Relaxed structures from a DFT study of these cases:
- HfCl4 adsorbed on a full inhibitor layer of 1-octanethiol (bound by OctSH → C8H17S* + ½ H2; 6.1 per nm²) on bare Cu(111)
- the reaction HfCl4 → HfCl3* + Cl* at a full inhibitor layer of 1-octanethiol (bound by OctSH → C8H17S* + ½ H2; 6.1 per nm²) on bare Cu(111)
- the reaction [C8H17S]* + HfCl4 → Cl* + [C8H17S]HfCl3 at a full inhibitor layer of 1-octanethiol (bound by OctSH → C8H17S* + ½ H2; 6.1 per nm²) on bare Cu(111)
- HfCl4 adsorbed on a full inhibitor layer of 1-octanethiol (bound by OctSH → C8H17S* + ½ H2; 6.1 per nm²), less one molecule per cell, on bare Cu(111)
- the reaction [C8H17S]* + HfCl4 → Cl* + [C8H17S]HfCl3 at a full inhibitor layer of 1-octanethiol (bound by OctSH → C8H17S* + ½ H2; 6.1 per nm²), less one molecule per cell, on bare Cu(111)

They can include metastable forms and reference structures, such as a clean host or a free molecule. Learned potentials proposed many of the starting structures, and made any amorphous part.

A slab (C64Cl4Cu108H136HfS8), relaxed in r2SCAN+rVV10 with the first 54 atoms held:
321
Lattice="13.0813 0 0 -6.5407 11.3288 0 0 0 35" pbc="T T F"
Cu 2.907 0 6
Cu 7.267 0 6
Cu 11.628 0 6
Cu 0.727 1.259 6
Cu 5.087 1.259 6
Cu 9.448 1.259 6
Cu -1.454 2.518 6
Cu 2.907 2.518 6
Cu 7.267 2.518 6
Cu 0.727 3.776 6
Cu 5.087 3.776 6
Cu 9.448 3.776 6
Cu -1.454 5.035 6
Cu 2.907 5.035 6
Cu 7.267 5.035 6
Cu -3.634 6.294 6
Cu 0.727 6.294 6
Cu 5.087 6.294 6
Cu -1.454 7.553 6
Cu 2.907 7.553 6
Cu 7.267 7.553 6
Cu -3.634 8.811 6
Cu 0.727 8.811 6
Cu 5.087 8.811 6
Cu -5.814 10.07 6
Cu -1.453 10.07 6
Cu 2.907 10.07 6
Cu 1.454 0 8.055
Cu 5.814 0 8.055
Cu 10.174 0 8.055
Cu -0.727 1.259 8.055
Cu 3.634 1.259 8.055
Cu 7.994 1.259 8.055
Cu 1.454 2.518 8.055
Cu 5.814 2.518 8.055
Cu 10.174 2.518 8.055
Cu -0.727 3.776 8.055
Cu 3.634 3.776 8.055
Cu 7.994 3.776 8.055
Cu -2.907 5.035 8.055
Cu 1.454 5.035 8.055
Cu 5.814 5.035 8.055
Cu -0.727 6.294 8.055
Cu 3.634 6.294 8.055
Cu 7.994 6.294 8.055
Cu -2.907 7.553 8.055
Cu 1.454 7.553 8.055
Cu 5.814 7.553 8.055
Cu -5.087 8.811 8.055
Cu -0.727 8.811 8.055
Cu 3.634 8.811 8.055
Cu -2.907 10.07 8.055
Cu 1.454 10.07 8.055
Cu 5.814 10.07 8.055
Cu 4.366 0.001 10.103
Cu 10.899 1.24 10.097
Cu 2.14 1.251 10.123
Cu 6.513 1.251 10.145
Cu -0.015 2.509 10.088
Cu 4.346 2.508 10.1
Cu 8.704 2.511 10.1
Cu 2.189 3.741 10.109
Cu 6.553 3.752 10.135
Cu 10.901 3.76 10.091
Cu 0.004 5.021 10.107
Cu 4.335 5.016 10.086
Cu 8.725 5.029 10.119
Cu -2.169 6.295 10.106
Cu 2.185 6.281 10.115
Cu 6.554 6.28 10.122
Cu -4.354 7.539 10.099
Cu 0.003 7.532 10.113
Cu 4.358 7.531 10.074
Cu -2.186 8.798 10.127
Cu 2.167 8.792 10.125
Cu 6.524 8.796 10.124
Cu -4.37 10.048 10.063
Cu 0.003 10.07 10.109
Cu 4.35 10.056 10.094
Cu 2.151 11.303 10.116
Cu 6.527 11.3 10.09
Cu 9.451 1.235 12.071
Cu -1.463 2.538 12.132
Cu 0.754 3.654 12.12
Cu 9.445 3.68 12.133
Cu 5.115 3.757 12.096
Cu -1.371 5.027 12.114
Cu -3.629 6.35 12.124
Cu 5.102 6.277 12.067
Cu 2.911 7.497 12.135
Cu 5.09 8.772 12.14
Cu -5.813 10.091 12.116
Cu -1.471 10.147 12.126
Cu 5.071 11.235 12.145
Cu -3.658 11.302 12.063
Cu 7.254 0.032 12.225
Cu 0.693 1.209 12.176
Cu 5.037 1.284 12.213
Cu 2.882 2.432 12.199
Cu 7.284 2.524 12.247
Cu 2.854 4.963 12.16
Cu 7.289 5.003 12.189
Cu 0.764 6.332 12.161
Cu -1.444 7.52 12.174
Cu 7.263 7.49 12.171
Cu -3.613 8.835 12.152
Cu 0.743 8.845 12.159
Cu 2.884 10.116 12.152
S -2.847 4.986 13.769
S 12.155 1.182 13.913
S 0.819 4.9 13.944
S -0.697 8.737 13.917
S 3.604 8.727 13.904
S 8.009 8.766 13.912
Cl 4.359 5.169 14.005
S 7.281 1.322 14.254
S 4.055 1.966 14.276
H 9.389 0.248 14.65
H -3.299 11.111 14.568
Cl 7.331 5.339 14.761
H 5.364 7.559 15.089
H 0.767 0.028 15.18
C 3.915 0.378 15.194
Hf 5.978 3.437 15.237
H 0.459 7.052 15.166
H -3.598 7.335 15.159
H -1.642 11.23 15.164
C 8.731 0.836 15.293
C 4.739 8.416 15.344
H 1.229 8.628 15.342
C 0.193 0.94 15.364
H 0.878 1.792 15.374
H 2.418 3.816 15.38
H -1.399 4.038 15.364
C -2.079 4.886 15.438
C 0.271 8.108 15.366
C -4.019 8.32 15.373
H -3.199 9.04 15.396
H 5.377 9.301 15.413
C 1.751 4.664 15.532
H -1.484 5.797 15.521
H 9.249 1.752 15.575
H 2.365 5.555 15.659
H 1.683 10.313 16.246
H 9.426 3.817 16.398
C 8.246 0.044 16.509
H 3.325 7.284 16.496
C 3.366 0.516 16.607
C 12.436 0.848 16.629
H 2.669 1.358 16.647
H 0.258 3.547 16.621
C 10.014 4.717 16.569
H 9.295 5.54 16.583
H 7.502 7.534 16.618
C 3.928 8.192 16.604
C 8.24 8.342 16.646
H 5.231 11.308 16.553
H 7.213 0.321 16.726
H 11.777 1.724 16.691
C 0.851 4.46 16.737
H -1.387 7.71 16.67
C -0.485 8.332 16.659
H 3.226 9.023 16.725
H 7.669 9.277 16.694
H -0.83 9.37 16.706
H 0.136 5.282 16.81
H -3.778 10.951 16.802
Cl 4.644 4.37 17.008
Cl 7.303 2.884 17.142
H 4.967 1.573 17.62
C 4.381 0.656 17.734
H 9.528 1.266 17.748
H -1.446 11.153 17.697
C 9.076 0.269 17.78
H 0.781 7.025 17.835
H 5.423 7.193 17.794
H 3.37 10.889 17.825
H -5.679 11.214 17.836
C 0.195 0.753 17.898
H -1.676 3.78 17.924
C -2.375 4.624 17.925
H -3.4 7.287 17.86
C 0.363 8.036 17.894
C 4.79 8.085 17.858
C -3.979 8.216 17.899
H 1.224 8.712 17.91
H 5.465 8.949 17.911
H -3.241 9.028 17.923
H 0.851 1.629 17.965
H 2.334 3.526 17.992
C 1.662 4.389 18.028
H 2.323 5.26 18.079
H -1.759 5.519 18.083
H 7.438 0.908 19.001
H 9.156 3.557 18.979
C 8.239 0.163 19.052
C 3.68 0.667 19.086
H 2.968 1.501 19.112
C 9.745 4.472 19.1
H 9.018 5.294 19.09
H 3.27 7.168 19.079
C 3.947 8.03 19.127
H 1.199 10.515 19.09
H 5.298 11.07 19.143
C 12.453 0.65 19.174
H 11.745 1.488 19.223
H 7.561 7.408 19.163
H -1.255 7.463 19.193
C -0.431 8.188 19.185
C 8.275 8.24 19.177
H 3.303 8.918 19.166
H -0.91 9.177 19.2
H 7.667 9.155 19.195
H -3.47 11.086 19.18
H 0.19 3.445 19.298
C 0.836 4.332 19.301
H 0.159 5.192 19.347
H 5.169 1.709 20.24
C 9.043 0.37 20.328
C 4.605 0.769 20.29
H 9.581 1.325 20.265
H -1.189 11.294 20.252
C 0.234 0.636 20.43
C 10.469 4.438 20.439
H 0.904 7.042 20.43
H 5.371 7.038 20.4
H -3.369 7.248 20.432
C 0.405 8.018 20.445
C 4.774 7.959 20.404
C -3.965 8.169 20.443
H 1.212 8.761 20.45
H 5.496 8.786 20.413
H -3.24 8.994 20.446
H 3.277 10.926 20.406
H -5.597 11.13 20.376
H 0.85 1.544 20.456
H 2.384 3.445 20.506
H -1.924 3.582 20.457
C 1.717 4.317 20.543
H 2.38 5.193 20.524
H -1.974 5.327 20.534
H 7.461 1.177 21.544
C 8.192 0.36 21.591
C 3.842 0.686 21.608
H 3.091 1.486 21.645
H 8.906 3.47 21.566
C 9.546 4.36 21.646
H 8.865 5.221 21.643
H 1.06 10.764 21.626
H -3.268 11.076 21.635
C 12.515 0.535 21.719
H 3.206 7.198 21.674
H -1.191 7.38 21.741
H 7.575 7.386 21.725
C 3.936 8.017 21.675
C -0.412 8.153 21.723
C 8.289 8.218 21.72
H 3.343 8.942 21.675
H -0.947 9.113 21.712
H 7.679 9.131 21.722
H 5.379 10.941 21.709
H 11.787 1.356 21.762
C 0.931 4.305 21.845
H 0.272 3.427 21.868
H 0.262 5.175 21.875
C 4.727 0.768 22.843
H 9.592 1.413 22.833
H 5.285 1.713 22.825
H -1.058 11.305 22.796
C 9.015 0.482 22.867
C 4.768 7.956 22.949
H 5.513 8.76 22.927
H 3.217 11.005 22.891
H -5.51 11.076 22.922
C 0.301 0.563 22.971
H 0.893 1.485 22.978
H 2.483 3.436 23.05
H 10.977 3.451 22.969
C 10.309 4.322 22.964
H -2.113 5.197 23.022
H 5.34 7.021 22.959
H 0.968 7.108 22.996
H -3.359 7.246 22.987
C 0.425 8.06 22.991
C -3.948 8.17 22.985
H 1.197 8.837 22.968
H -3.217 8.987 22.96
C 1.816 4.306 23.083
H 2.472 5.184 23.055
C 8.18 0.444 24.14
C 3.95 0.654 24.148
H 7.45 1.257 24.158
H 3.22 1.462 24.246
H 8.751 3.401 24.157
C 9.398 4.282 24.182
H 8.753 5.164 24.215
C 3.939 8.065 24.221
H 3.377 9.003 24.246
H 1.083 10.835 24.219
H -3.141 11.04 24.196
C 12.577 0.458 24.258
H 11.859 1.28 24.34
H 3.214 7.25 24.291
H -1.149 7.395 24.329
H 7.589 7.438 24.322
C -0.4 8.189 24.263
C 8.312 8.256 24.264
H -0.935 9.143 24.288
H 7.747 9.192 24.309
H 5.466 10.854 24.292
H 0.379 3.412 24.44
C 1.017 4.297 24.38
H 0.367 5.174 24.443
H 8.806 0.536 25.03
H 4.613 0.696 25.014
H 0.14 0.488 25.139
H 9.968 4.251 25.113
H 4.568 8.03 25.113
H 0.226 8.134 25.156
H -4.136 8.207 25.152
H 1.668 4.3 25.257

A slab (C64Cu108H136S8), relaxed in r2SCAN+rVV10 with the first 54 atoms held:
316
Lattice="13.0813 0 0 -6.5407 11.3288 0 0 0 32.5" pbc="T T F"
Cu 2.907 0 6
Cu 7.267 0 6
Cu 11.628 0 6
Cu 0.727 1.259 6
Cu 5.087 1.259 6
Cu 9.448 1.259 6
Cu -1.454 2.518 6
Cu 2.907 2.518 6
Cu 7.267 2.518 6
Cu 0.727 3.776 6
Cu 5.087 3.776 6
Cu 9.448 3.776 6
Cu -1.454 5.035 6
Cu 2.907 5.035 6
Cu 7.267 5.035 6
Cu -3.634 6.294 6
Cu 0.727 6.294 6
Cu 5.087 6.294 6
Cu -1.454 7.553 6
Cu 2.907 7.553 6
Cu 7.267 7.553 6
Cu -3.634 8.811 6
Cu 0.727 8.811 6
Cu 5.087 8.811 6
Cu -5.814 10.07 6
Cu -1.453 10.07 6
Cu 2.907 10.07 6
Cu 1.454 0 8.056
Cu 5.814 0 8.056
Cu 10.174 0 8.056
Cu -0.727 1.259 8.056
Cu 3.634 1.259 8.056
Cu 7.994 1.259 8.056
Cu 1.454 2.518 8.056
Cu 5.814 2.518 8.056
Cu 10.174 2.518 8.056
Cu -0.727 3.776 8.056
Cu 3.634 3.776 8.056
Cu 7.994 3.776 8.056
Cu -2.907 5.035 8.056
Cu 1.454 5.035 8.056
Cu 5.814 5.035 8.056
Cu -0.727 6.294 8.056
Cu 3.634 6.294 8.056
Cu 7.994 6.294 8.056
Cu -2.907 7.553 8.056
Cu 1.454 7.553 8.056
Cu 5.814 7.553 8.056
Cu -5.087 8.811 8.056
Cu -0.727 8.811 8.056
Cu 3.634 8.811 8.056
Cu -2.907 10.07 8.056
Cu 1.454 10.07 8.056
Cu 5.814 10.07 8.056
Cu 10.886 1.239 10.13
Cu 2.153 1.264 10.123
Cu 6.543 1.252 10.131
Cu -0.012 2.511 10.09
Cu 4.346 2.514 10.094
Cu 8.726 2.527 10.111
Cu 2.184 3.744 10.112
Cu 6.533 3.75 10.099
Cu 10.901 3.753 10.107
Cu -0.002 5.019 10.115
Cu 4.332 5.008 10.126
Cu 8.713 5.026 10.082
Cu -2.192 6.284 10.122
Cu 2.182 6.282 10.099
Cu 6.544 6.305 10.093
Cu -0.01 7.535 10.089
Cu 4.352 7.534 10.078
Cu 8.715 7.543 10.105
Cu -2.19 8.806 10.131
Cu 2.168 8.79 10.14
Cu 6.524 8.806 10.141
Cu -4.366 10.062 10.069
Cu 0.007 10.072 10.096
Cu 4.356 10.059 10.097
Cu -2.164 11.327 10.103
Cu 2.181 11.312 10.103
Cu 6.538 11.307 10.089
Cu -1.451 2.533 12.147
Cu 0.758 3.665 12.127
Cu -1.369 4.984 12.144
Cu 7.237 5.034 12.096
Cu 5.09 6.239 12.103
Cu 9.356 6.314 12.133
Cu 0.737 6.352 12.115
Cu -1.479 7.479 12.146
Cu -3.633 8.821 12.147
Cu 0.723 8.815 12.135
Cu -5.797 10.1 12.141
Cu 2.909 10.102 12.144
Cu -1.469 10.158 12.149
Cu 5.09 11.243 12.138
Cu -3.633 11.315 12.071
Cu 0.727 1.219 12.156
Cu 5.116 1.299 12.153
Cu 9.457 1.286 12.156
Cu 2.905 2.441 12.224
Cu 7.299 2.608 12.161
Cu 5.116 3.788 12.175
Cu 9.469 3.826 12.175
Cu 2.924 4.985 12.186
Cu 2.931 7.46 12.156
Cu 7.21 7.475 12.191
Cu 5.077 8.762 12.151
Cu 0.734 11.296 12.164
S 7.998 1.191 13.935
S 12.26 1.19 13.913
S 1.289 5.017 13.855
S -2.752 5.269 13.902
S 3.556 8.746 13.919
S -0.795 8.804 13.868
S 7.949 8.787 13.911
S 4.293 2.368 14.047
H 3.901 0.064 14.588
C 4.384 0.869 15.146
H 0.978 0.203 15.181
H 5.446 0.618 15.226
H 1.031 1.979 15.238
H 5.349 7.729 15.181
H -3.398 7.768 15.236
H 0.935 7.802 15.204
H 2.888 11.066 15.211
C 0.377 1.106 15.324
H 9.053 3.717 15.266
C 0.331 8.704 15.334
H -3.346 9.532 15.339
H 5.338 9.49 15.349
H 0.994 9.57 15.274
C 9.066 0.755 15.38
H 9.926 1.423 15.352
H 10.813 3.466 15.384
H 2.89 4.144 15.41
C 10.018 4.217 15.388
C 2.211 5.001 15.443
C 4.709 8.595 15.363
C -4.009 8.664 15.376
H 2.81 5.916 15.465
C 3.731 1.075 16.514
H 3.063 1.943 16.479
H 0.6 4.036 16.487
H 11.997 0.225 16.623
C -0.405 1.086 16.626
C 1.235 4.923 16.604
C 10.063 5.085 16.633
H -2.101 5.687 16.614
H 0.558 5.786 16.574
H 9.225 5.791 16.609
H 3.31 7.562 16.623
H -1.142 7.815 16.613
C 3.914 8.475 16.649
C -0.473 8.683 16.618
H 3.079 0.216 16.709
H 7.45 0.18 16.673
C 8.28 0.897 16.667
H 7.817 1.891 16.702
H -1.048 1.973 16.665
H 7.649 7.715 16.669
C -4.823 8.626 16.653
H 3.199 9.302 16.709
H 7.55 9.463 16.658
H -1.122 9.567 16.653
H 5.316 2.112 17.561
H 5.378 0.365 17.703
C 4.691 1.22 17.692
H 5.512 7.648 17.841
H 1.051 7.762 17.841
H 1.114 0.165 17.852
C 9.148 0.699 17.904
C 0.464 1.048 17.877
H 9.974 1.417 17.887
H 1.136 1.915 17.885
H 9.132 3.631 17.925
C 10.019 4.276 17.922
C 1.952 4.873 17.945
H -3.238 7.863 17.904
C 4.79 8.471 17.898
C -3.955 8.693 17.905
C 0.408 8.651 17.863
H 5.386 9.393 17.927
H 1.089 9.511 17.852
H -3.35 9.609 17.882
H 3.075 11.036 17.881
H 10.889 3.606 17.955
H 2.607 3.993 17.976
H 2.617 5.741 18.034
C 3.948 1.279 19.024
H 3.296 2.16 19.039
H 3.274 0.415 19.089
H 0.346 3.97 19.067
C 1.005 4.847 19.137
H 0.346 5.725 19.097
H -2.202 5.822 19.148
H 7.533 0.141 19.208
H 12.065 0.155 19.163
C 8.362 0.86 19.196
C -0.358 1.034 19.159
H -1.028 1.904 19.17
H 7.889 1.851 19.21
C 10.014 5.146 19.172
H 9.124 5.789 19.163
H 3.409 7.415 19.167
H 7.73 7.727 19.226
H -1.087 7.81 19.162
C 3.977 8.354 19.181
C -4.773 8.659 19.189
C -0.402 8.667 19.153
H 3.226 9.151 19.206
H 7.565 9.466 19.168
H -1.046 9.557 19.164
H 5.522 2.154 20.212
H 5.484 0.404 20.251
C 4.843 1.294 20.257
H 1.179 0.184 20.402
C 9.208 0.685 20.447
C 0.494 1.041 20.42
H 10.033 1.405 20.431
H 1.136 1.931 20.419
H 5.573 7.617 20.424
H 1.079 7.745 20.417
C 4.82 8.414 20.447
C 0.45 8.645 20.414
C -3.927 8.78 20.447
H 1.147 9.493 20.397
H -3.349 9.713 20.409
H 3.139 11.023 20.437
H 9.209 3.625 20.457
H -2.122 3.73 20.482
H 2.4 3.948 20.502
C 10.044 4.337 20.46
C 1.746 4.829 20.466
H 2.416 5.697 20.512
H -3.185 7.972 20.464
H 5.385 9.356 20.461
H 3.358 0.487 21.59
C 4.058 1.332 21.564
H 3.432 2.233 21.59
H 7.581 0.141 21.744
H 12.13 0.108 21.717
C 8.415 0.854 21.734
C -0.321 1.007 21.705
H 7.949 1.849 21.745
H -1.018 1.855 21.717
H 0.172 3.962 21.656
C 0.839 4.835 21.687
C 9.972 5.183 21.722
H 0.185 5.717 21.651
H 9.06 5.793 21.702
H -2.27 5.891 21.737
H 3.45 7.354 21.727
H -1.071 7.852 21.714
C 4.001 8.303 21.726
C -4.74 8.742 21.733
C -0.372 8.698 21.694
H 3.236 9.088 21.737
H -5.489 9.545 21.719
H -1.001 9.598 21.685
H 7.768 7.807 21.775
H 5.548 0.383 22.782
C 4.938 1.293 22.806
H 5.649 2.127 22.774
H 1.259 0.22 22.927
H 1.19 9.511 22.922
H -3.291 9.785 22.927
C 9.255 0.675 22.99
C 0.538 1.045 22.961
H 10.08 1.394 22.972
H 1.14 1.961 22.958
H 9.176 3.621 22.959
H -2.16 3.761 23.018
H 2.271 3.956 23.023
C 9.995 4.348 22.995
C 1.616 4.835 22.996
H 2.284 5.704 23.014
H 5.596 7.603 22.984
H 1.079 7.769 22.978
H -3.156 8.045 22.997
C 4.843 8.399 22.992
C 0.474 8.683 22.96
C -3.883 8.863 22.985
H 5.407 9.339 22.974
H 3.186 11.014 22.97
C 4.15 1.339 24.108
H 3.461 0.493 24.182
C -0.271 0.964 24.248
H 3.553 2.253 24.176
H 0.06 3.977 24.238
C 0.717 4.85 24.223
H 0.083 5.74 24.227
C -0.35 8.782 24.236
H 12.229 0.038 24.291
H 7.644 0.118 24.336
C 8.46 0.842 24.278
H -0.981 1.793 24.321
H 8.015 1.839 24.337
C 9.884 5.182 24.263
H 8.945 5.741 24.281
H -2.382 5.907 24.328
H 3.477 7.374 24.332
H -1.056 7.951 24.316
C 4.025 8.318 24.273
C -4.688 8.85 24.277
H 3.289 9.125 24.326
H -5.39 9.686 24.316
H -0.937 9.705 24.255
H 7.808 7.931 24.364
H 4.811 1.308 24.976
H 0.372 0.999 25.13
H 0.283 8.769 25.126
H 9.091 0.707 25.159
H 9.92 4.56 25.16
H 1.294 4.849 25.15
H 4.661 8.389 25.158
H -4.04 8.916 25.153

A slab (C56ClCu108H119S7), relaxed in r2SCAN+rVV10 with the first 54 atoms held:
291
Lattice="13.0813 0 0 -6.5407 11.3288 0 0 0 35" pbc="T T F"
Cu 2.907 0 6
Cu 7.267 0 6
Cu 11.628 0 6
Cu 0.727 1.259 6
Cu 5.087 1.259 6
Cu 9.448 1.259 6
Cu -1.454 2.518 6
Cu 2.907 2.518 6
Cu 7.267 2.518 6
Cu 0.727 3.776 6
Cu 5.087 3.776 6
Cu 9.448 3.776 6
Cu -1.454 5.035 6
Cu 2.907 5.035 6
Cu 7.267 5.035 6
Cu -3.634 6.294 6
Cu 0.727 6.294 6
Cu 5.087 6.294 6
Cu -1.454 7.553 6
Cu 2.907 7.553 6
Cu 7.267 7.553 6
Cu -3.634 8.811 6
Cu 0.727 8.811 6
Cu 5.087 8.811 6
Cu -5.814 10.07 6
Cu -1.453 10.07 6
Cu 2.907 10.07 6
Cu 1.454 0 8.055
Cu 5.814 0 8.055
Cu 10.174 0 8.055
Cu -0.727 1.259 8.055
Cu 3.634 1.259 8.055
Cu 7.994 1.259 8.055
Cu 1.454 2.518 8.055
Cu 5.814 2.518 8.055
Cu 10.174 2.518 8.055
Cu -0.727 3.776 8.055
Cu 3.634 3.776 8.055
Cu 7.994 3.776 8.055
Cu -2.907 5.035 8.055
Cu 1.454 5.035 8.055
Cu 5.814 5.035 8.055
Cu -0.727 6.294 8.055
Cu 3.634 6.294 8.055
Cu 7.994 6.294 8.055
Cu -2.907 7.553 8.055
Cu 1.454 7.553 8.055
Cu 5.814 7.553 8.055
Cu -5.087 8.811 8.055
Cu -0.727 8.811 8.055
Cu 3.634 8.811 8.055
Cu -2.907 10.07 8.055
Cu 1.454 10.07 8.055
Cu 5.814 10.07 8.055
Cu 6.538 1.248 10.103
Cu 10.894 1.246 10.111
Cu 2.142 1.252 10.093
Cu -0.011 2.522 10.097
Cu 4.364 2.531 10.096
Cu 8.708 2.522 10.101
Cu 2.164 3.765 10.074
Cu 6.541 3.755 10.126
Cu 10.897 3.754 10.099
Cu -0.021 5.026 10.141
Cu 4.338 5.026 10.125
Cu 8.711 5.032 10.13
Cu -2.18 6.293 10.092
Cu 2.176 6.288 10.097
Cu 6.541 6.287 10.108
Cu -4.355 7.542 10.097
Cu 0.004 7.538 10.092
Cu 4.367 7.525 10.1
Cu -2.186 8.808 10.135
Cu 2.172 8.794 10.132
Cu 6.53 8.804 10.13
Cu -4.366 10.065 10.074
Cu 0.001 10.076 10.112
Cu 4.36 10.066 10.099
Cu -2.174 11.311 10.098
Cu 2.169 11.297 10.104
Cu 6.533 11.306 10.098
Cu 2.908 0.041 12.097
Cu 9.452 1.243 12.09
Cu 0.732 1.256 12.147
Cu 5.051 1.286 12.108
Cu 2.906 2.486 12.098
Cu 2.875 4.983 12.145
Cu 7.303 5.005 12.148
Cu 5.08 6.268 12.149
Cu -3.619 6.364 12.141
Cu -1.444 7.501 12.128
Cu 2.917 7.465 12.137
Cu 7.269 7.488 12.135
Cu 0.735 8.823 12.14
Cu 5.1 8.784 12.14
Cu -3.626 8.856 12.146
Cu -5.792 10.13 12.144
Cu -1.443 2.536 12.163
Cu 7.271 2.517 12.187
Cu 0.734 3.71 12.156
Cu 5.049 3.737 12.177
Cu 9.456 3.689 12.152
Cu -1.475 5.021 12.159
Cu 0.726 6.332 12.151
Cu 2.915 10.119 12.156
Cu -1.479 10.176 12.184
Cu 0.745 11.32 12.19
Cu 5.101 11.28 12.163
S 1.305 5.023 13.935
S 9.964 5.035 13.904
S -0.8 8.813 13.874
S 3.564 8.771 13.88
S 7.912 8.801 13.887
S 12.202 1.243 13.971
S 7.213 1.259 14.06
Cl 5.873 5.097 14.057
H 9.307 2.146 14.926
H 1.106 0.318 15.008
H 9.249 0.377 15.046
H 1.154 2.097 14.983
H 3.234 5.851 15.136
C 0.525 1.227 15.189
C 8.675 1.296 15.199
H 3.157 4.083 15.177
H -1.299 5.902 15.225
H -3.352 7.947 15.215
H 0.929 9.821 15.195
H -1.354 4.131 15.265
C -1.959 5.039 15.344
C 2.569 4.998 15.291
H 5.336 7.901 15.26
H 0.989 8.048 15.279
C -4.027 8.796 15.345
C 4.69 8.778 15.348
C 0.33 8.918 15.334
H -3.437 9.714 15.286
H 5.306 9.676 15.258
C -0.069 1.265 16.584
C 8.154 1.412 16.622
C -2.749 5.091 16.638
C 1.851 5.061 16.625
H -3.376 5.99 16.648
H 7.697 7.762 16.644
H 3.225 7.882 16.636
C -4.829 8.707 16.629
C 3.87 8.769 16.622
C -0.475 8.954 16.618
H 7.501 9.506 16.644
H 3.197 9.634 16.625
H -1.122 9.838 16.614
H 12.321 0.421 16.701
H -0.685 2.168 16.681
H 7.607 2.357 16.722
H 1.121 4.245 16.683
H 9.641 4.24 16.677
H 1.267 5.989 16.675
H -1.141 8.083 16.652
H 7.415 0.619 16.796
H 1.567 0.324 17.638
H 9.79 0.388 17.598
H 1.654 2.077 17.608
H 9.97 2.13 17.56
C 0.959 1.234 17.71
C 9.233 1.329 17.699
H 3.363 4.048 17.784
H -1.212 4.179 17.843
C 2.793 4.985 17.822
H 3.534 5.792 17.766
H -1.149 5.929 17.818
H -3.393 9.76 17.844
H 1.075 9.834 17.835
C -1.842 5.078 17.863
H 5.416 7.925 17.864
H -3.193 8.022 17.859
H 1.063 8.083 17.853
C -3.95 8.816 17.871
C 4.74 8.789 17.873
C 0.408 8.963 17.862
H 5.385 9.677 17.854
H 12.641 0.455 19.138
C 0.267 1.291 19.065
C 8.626 1.419 19.095
H -0.35 2.2 19.11
C 2.031 5.072 19.138
H 7.881 0.619 19.209
H 8.065 2.359 19.18
H 1.288 4.264 19.178
H 9.777 4.268 19.218
C -2.615 5.121 19.175
H -3.246 6.019 19.199
H 1.451 6.005 19.156
H 7.775 7.789 19.188
H 3.28 7.898 19.178
H -1.075 8.112 19.163
C -4.75 8.735 19.164
C 3.923 8.788 19.156
C -0.401 8.978 19.152
H 7.572 9.528 19.17
H 3.24 9.647 19.152
H -1.051 9.863 19.164
H 1.81 0.354 20.243
H 10.204 0.402 20.158
C 9.626 1.331 20.24
H 1.895 2.108 20.22
H 10.357 2.147 20.159
C 1.195 1.263 20.27
H 3.649 5.82 20.349
H -1.014 5.955 20.349
H 3.49 4.074 20.369
H -1.075 4.206 20.365
C 2.912 5.007 20.378
C -1.707 5.104 20.397
H 5.464 7.97 20.416
H -3.135 8.054 20.412
H 1.116 8.083 20.385
C -3.892 8.848 20.416
C 4.779 8.827 20.414
C 0.458 8.961 20.408
H 5.419 9.719 20.388
H -3.329 9.79 20.389
H 1.126 9.831 20.406
H 12.797 0.473 21.614
C 0.42 1.316 21.58
C 8.949 1.389 21.604
H -0.205 2.219 21.59
H 8.229 0.563 21.684
H 8.353 2.309 21.673
H 1.378 4.273 21.694
C -2.458 5.139 21.721
C 2.107 5.094 21.668
H 1.51 6.016 21.66
H 7.824 7.832 21.733
H 3.318 7.946 21.726
H -1.015 8.074 21.699
C -4.694 8.775 21.707
C 3.967 8.831 21.701
C -0.351 8.948 21.697
H -5.448 9.572 21.713
H 3.291 9.695 21.703
H -1.012 9.823 21.724
H 9.936 4.284 21.774
H -3.09 6.036 21.76
H 10.517 0.415 22.706
H 10.623 2.16 22.71
H 1.912 0.392 22.818
C 1.289 1.293 22.829
C 9.914 1.327 22.78
H 1.982 2.142 22.804
H 3.555 4.137 22.935
H -0.897 4.224 22.876
C -1.529 5.119 22.927
C 2.957 5.055 22.93
H 3.676 5.883 22.907
H -0.839 5.969 22.864
H 5.502 7.993 22.95
H -3.083 8.084 22.948
H 1.187 8.061 22.904
C 0.515 8.926 22.949
H 5.487 9.74 22.914
H -3.267 9.819 22.927
H 1.168 9.806 22.948
C -3.834 8.881 22.959
C 4.832 8.861 22.954
C 0.467 1.334 24.111
C 9.204 1.367 24.126
H -0.215 0.48 24.166
H 8.516 0.523 24.231
H -0.146 2.239 24.156
H 8.614 2.281 24.23
C 2.121 5.132 24.202
H 1.526 6.049 24.226
C -4.639 8.81 24.248
C -0.286 8.884 24.243
C 4.025 8.884 24.245
H 1.424 4.291 24.261
C -2.268 5.15 24.257
H -2.887 6.047 24.342
H 7.892 7.868 24.314
H -0.911 7.988 24.291
H 3.384 8.002 24.323
H -5.37 9.621 24.299
H -0.948 9.75 24.324
H 3.379 9.764 24.287
H 10.154 4.284 24.357
H 1.1 1.315 25
H 9.911 1.327 24.957
H -1.576 5.142 25.102
H 2.744 5.114 25.098
H -3.996 8.884 25.128
H 0.369 8.879 25.117
H 4.674 8.904 25.123

A molecule (C8Cl3H17HfS), relaxed in r2SCAN+rVV10:
30
C8Cl3H17HfS
C -0.24 0.27 5.222
C 0.358 0.481 3.838
C -0.502 -0.104 2.725
C 0.086 0.102 1.336
C -0.787 -0.459 0.221
C -0.19 -0.245 -1.164
C -1.079 -0.779 -2.277
C -0.51 -0.596 -3.677
S -0.443 1.19 -4.167
H 0.386 0.705 6.003
H -0.354 -0.795 5.44
H -1.229 0.727 5.294
H 0.498 1.552 3.656
H 1.357 0.033 3.795
H -1.502 0.345 2.767
H -0.645 -1.177 2.905
H 1.079 -0.361 1.288
H 0.244 1.174 1.164
H -1.777 0.009 0.267
H -0.947 -1.531 0.389
H -0.012 0.823 -1.322
H 0.791 -0.73 -1.219
H -1.241 -1.854 -2.133
H -2.064 -0.304 -2.231
H -1.12 -1.09 -4.433
H 0.489 -1.056 -3.727
Hf 1.815 0.962 -4.83
Cl 1.956 -0.701 -6.438
Cl 2.45 3.002 -5.69
Cl 3.131 0.407 -3.001
